Relaxed structures from a DFT study of the reaction PH3(g) → PH2* + H* (dissociative adsorption) at two neighbouring rebonded atoms at a step's foot (bare Ge and bare Ge) on otherwise H-covered Si(001)-2×1 with rebonded SB steps

They can include metastable forms and reference structures, such as a clean host or a free molecule. Learned potentials proposed many of the starting structures, and made any amorphous part.

A slab (Ge2H93PSi202), relaxed in r2SCAN+rVV10 with the first 128 atoms held:
298
Lattice="15.3748 0 0 0 30.7495 0 0 0 25" pbc="T T F"
H 1.922 0.789 6
H 5.766 0.789 6
H 9.609 0.789 6
H 13.453 0.789 6
H 1.922 3.055 6
H 5.766 3.055 6
H 9.609 3.055 6
H 13.453 3.055 6
H 1.922 4.633 6
H 5.766 4.633 6
H 9.609 4.633 6
H 13.453 4.633 6
H 1.922 6.899 6
H 5.766 6.899 6
H 9.609 6.899 6
H 13.453 6.899 6
H 1.922 8.476 6
H 5.766 8.476 6
H 9.609 8.476 6
H 13.453 8.476 6
H 1.922 10.742 6
H 5.766 10.742 6
H 9.609 10.742 6
H 13.453 10.742 6
H 1.922 12.32 6
H 5.766 12.32 6
H 9.609 12.32 6
H 13.453 12.32 6
H 1.922 14.586 6
H 5.766 14.586 6
H 9.609 14.586 6
H 13.453 14.586 6
H 1.922 16.164 6
H 5.766 16.164 6
H 9.609 16.164 6
H 13.453 16.164 6
H 1.922 18.43 6
H 5.766 18.43 6
H 9.609 18.43 6
H 13.453 18.43 6
H 1.922 20.007 6
H 5.766 20.007 6
H 9.609 20.007 6
H 13.453 20.007 6
H 1.922 22.273 6
H 5.766 22.273 6
H 9.609 22.273 6
H 13.453 22.273 6
H 1.922 23.851 6
H 5.766 23.851 6
H 9.609 23.851 6
H 13.453 23.851 6
H 1.922 26.117 6
H 5.766 26.117 6
H 9.609 26.117 6
H 13.453 26.117 6
H 1.922 27.695 6
H 5.766 27.695 6
H 9.609 27.695 6
H 13.453 27.695 6
H 1.922 29.961 6
H 5.766 29.961 6
H 9.609 29.961 6
H 13.453 29.961 6
Si 1.922 1.922 6.968
Si 5.766 1.922 6.968
Si 9.609 1.922 6.968
Si 13.453 1.922 6.968
Si 1.922 5.766 6.968
Si 5.766 5.766 6.968
Si 9.609 5.766 6.968
Si 13.453 5.766 6.968
Si 1.922 9.609 6.968
Si 5.766 9.609 6.968
Si 9.609 9.609 6.968
Si 13.453 9.609 6.968
Si 1.922 13.453 6.968
Si 5.766 13.453 6.968
Si 9.609 13.453 6.968
Si 13.453 13.453 6.968
Si 1.922 17.297 6.968
Si 5.766 17.297 6.968
Si 9.609 17.297 6.968
Si 13.453 17.297 6.968
Si 1.922 21.14 6.968
Si 5.766 21.14 6.968
Si 9.609 21.14 6.968
Si 13.453 21.14 6.968
Si 1.922 24.984 6.968
Si 5.766 24.984 6.968
Si 9.609 24.984 6.968
Si 13.453 24.984 6.968
Si 1.922 28.828 6.968
Si 5.766 28.828 6.968
Si 9.609 28.828 6.968
Si 13.453 28.828 6.968
Si 0 1.922 8.327
Si 3.844 1.922 8.327
Si 7.687 1.922 8.327
Si 11.531 1.922 8.327
Si 0 5.766 8.327
Si 3.844 5.766 8.327
Si 7.687 5.766 8.327
Si 11.531 5.766 8.327
Si 0 9.609 8.327
Si 3.844 9.609 8.327
Si 7.687 9.609 8.327
Si 11.531 9.609 8.327
Si 0 13.453 8.327
Si 3.844 13.453 8.327
Si 7.687 13.453 8.327
Si 11.531 13.453 8.327
Si 0 17.297 8.327
Si 3.844 17.297 8.327
Si 7.687 17.297 8.327
Si 11.531 17.297 8.327
Si 0 21.14 8.327
Si 3.844 21.14 8.327
Si 7.687 21.14 8.327
Si 11.531 21.14 8.327
Si 0 24.984 8.327
Si 3.844 24.984 8.327
Si 7.687 24.984 8.327
Si 11.531 24.984 8.327
Si 0 28.828 8.327
Si 3.844 28.828 8.327
Si 7.687 28.828 8.327
Si 11.531 28.828 8.327
Si 0.002 3.843 9.63
Si 3.845 3.844 9.629
Si 7.686 3.843 9.629
Si 11.53 3.843 9.629
Si 3.882 11.527 9.624
Si 7.655 11.529 9.616
Si 11.535 11.526 9.622
Si 15.363 11.527 9.616
Si 3.863 26.911 9.615
Si 7.668 26.911 9.615
Si 11.551 26.911 9.615
Si 15.355 26.911 9.616
Si 3.874 15.379 9.67
Si 7.659 15.381 9.67
Si 11.551 15.379 9.67
Si 15.354 15.381 9.669
Si 3.877 19.219 9.709
Si 7.653 19.219 9.709
Si 11.564 19.219 9.71
Si 15.343 19.219 9.711
Si 3.868 23.057 9.668
Si 7.662 23.057 9.668
Si 11.556 23.057 9.668
Si 15.35 23.057 9.669
Si 0.01 7.714 9.787
Si 3.854 7.717 9.795
Si 7.673 7.714 9.791
Si 11.526 7.717 9.789
Si 3.846 30.719 9.794
Si 7.685 30.719 9.794
Si 11.533 30.719 9.794
Si 15.373 30.719 9.795
Si 1.924 3.843 10.944
Si 5.766 3.846 10.946
Si 9.608 3.842 10.943
Si 13.453 3.837 10.941
Si 1.931 11.496 10.867
Si 9.589 11.499 10.877
Si 1.922 26.939 10.869
Si 9.609 26.941 10.868
Si 5.776 11.562 10.99
Si 13.452 11.583 10.951
Si 1.926 15.378 10.953
Si 9.605 15.377 10.957
Si 1.923 19.217 11.006
Si 9.608 19.221 11.003
Si 1.922 23.056 10.953
Si 9.609 23.058 10.951
Si 5.765 26.858 10.957
Si 13.453 26.857 10.957
Si 5.767 15.413 11.082
Si 13.453 15.433 11.068
Si 5.765 23.01 11.072
Si 13.453 23.01 11.072
Si 1.928 7.757 11.231
Si 9.602 7.759 11.221
Si 13.46 7.752 11.22
Si 5.764 19.218 11.172
Si 13.453 19.22 11.173
Si 1.923 30.678 11.234
Si 5.766 30.659 11.245
Si 9.609 30.679 11.234
Si 13.453 30.657 11.245
Si 5.763 7.801 11.259
Si 1.936 13.39 12.162
Si 9.562 13.395 12.179
Si 1.922 25.043 12.161
Si 9.609 25.045 12.16
Si 13.468 13.474 12.337
Si 1.925 17.267 12.304
Si 9.603 17.273 12.301
Si 1.922 21.167 12.304
Si 9.608 21.171 12.302
Si 5.766 24.967 12.337
Si 13.453 24.967 12.338
Si 1.924 2.008 12.428
Si 5.766 2.004 12.426
Si 9.607 2.009 12.429
Si 13.454 2.001 12.428
Si 1.926 5.678 12.427
Si 5.765 5.693 12.419
Si 9.602 5.682 12.418
Si 13.457 5.676 12.423
Si 5.795 13.461 12.36
Si 1.944 9.846 12.523
Si 9.414 9.832 12.504
Si 13.525 9.844 12.525
Si 1.922 28.587 12.525
Si 9.609 28.589 12.525
Si 5.835 9.879 12.604
Si 5.767 17.271 12.55
Si 13.455 17.274 12.557
Si 5.765 21.165 12.553
Si 13.453 21.166 12.556
Si 5.765 28.558 12.559
Si 13.453 28.557 12.559
Ge 11.457 10.666 13.518
Si 11.46 13.234 13.542
Si 0 2.635 13.642
Si 3.847 2.639 13.642
Si 7.685 2.641 13.642
Si 11.531 2.638 13.641
Si 0.003 5.046 13.639
Si 3.851 5.05 13.64
Si 11.528 5.049 13.627
Si 7.682 5.052 13.637
Si 0.074 13.139 13.568
Si 3.796 13.12 13.567
Si 7.749 13.095 13.635
Si 0.063 25.303 13.567
Si 3.782 25.303 13.567
Si 7.749 25.307 13.566
Si 11.469 25.306 13.566
Si 0.053 10.641 13.734
Si 3.848 10.614 13.728
Si 0.024 27.801 13.736
Si 3.82 27.802 13.736
Si 7.711 27.804 13.735
Si 11.507 27.804 13.736
Si 0.118 17.182 13.803
Si 3.732 17.178 13.803
Si 7.8 17.197 13.804
Si 11.413 17.206 13.798
Si 0.116 21.256 13.803
Si 3.729 21.256 13.803
Si 7.802 21.266 13.802
Si 11.415 21.266 13.801
Ge 7.697 10.469 14.18
Si 0.722 15.071 14.902
Si 3.143 15.059 14.896
Si 8.369 15.083 14.889
Si 10.788 15.12 14.917
Si 0.712 23.369 14.9
Si 3.133 23.369 14.9
Si 8.398 23.376 14.899
Si 10.819 23.376 14.9
H 0 2.112 15.041
H 3.845 2.113 15.04
H 7.688 2.116 15.04
H 11.531 2.122 15.043
H 3.845 5.575 15.038
H 7.691 5.579 15.035
H 11.531 5.583 15.027
H 15.37 5.575 15.037
Si 0.717 19.219 14.98
Si 3.132 19.216 14.979
Si 8.397 19.232 14.978
Si 10.812 19.236 14.981
H 0.035 10.136 15.142
H 3.791 10.137 15.143
H 0.04 28.293 15.146
H 3.804 28.294 15.146
H 7.727 28.296 15.145
H 11.491 28.295 15.145
P 11.347 9.841 15.762
H 11.046 8.475 15.929
H 0.233 15.066 16.315
H 3.619 15.069 16.312
H 7.911 15.117 16.313
H 11.299 15.093 16.321
H 0.228 23.369 16.314
H 3.616 23.369 16.313
H 7.913 23.374 16.312
H 11.304 23.374 16.313
H 0.223 19.219 16.39
H 3.623 19.219 16.389
H 7.906 19.232 16.388
H 11.309 19.23 16.39
H 12.518 9.959 16.536
H 10.392 10.444 16.596
